Relaxed crystal structures

Sc2ReIr (Fm-3m), relaxed in r2SCAN:
{"group": "Fm-3m", "cell": {"a": 6.446}, "sites": [["Sc", "8c", 0.25, 0.25, 0.25], ["Re", "4a", 0, 0, 0], ["Ir", "4b", 0.5, 0.5, 0.5]]}

Sc2OsIr (P4/mmm), relaxed in r2SCAN:
{"group": "P4/mmm", "cell": {"a": 3.203, "c": 6.419}, "sites": [["Sc", "2g", 0, 0, 0.2465], ["Os", "1c", 0.5, 0.5, 0], ["Ir", "1d", 0.5, 0.5, 0.5]]}

Sc2OsB (R-3m), relaxed in r2SCAN:
{"group": "R-3m", "cell": {"a": 3.139, "c": 22.053}, "sites": [["Sc", "6c", 0, 0, 0.2594], ["B", "3a", 0, 0, 0], ["Os", "3b", 0, 0, 0.5]]}

Sc2PtB (R-3m), relaxed in r2SCAN:
{"group": "R-3m", "cell": {"a": 3.46, "c": 19.848}, "sites": [["Sc", "6c", 0, 0, 0.2611], ["B", "3a", 0, 0, 0], ["Pt", "3b", 0, 0, 0.5]]}
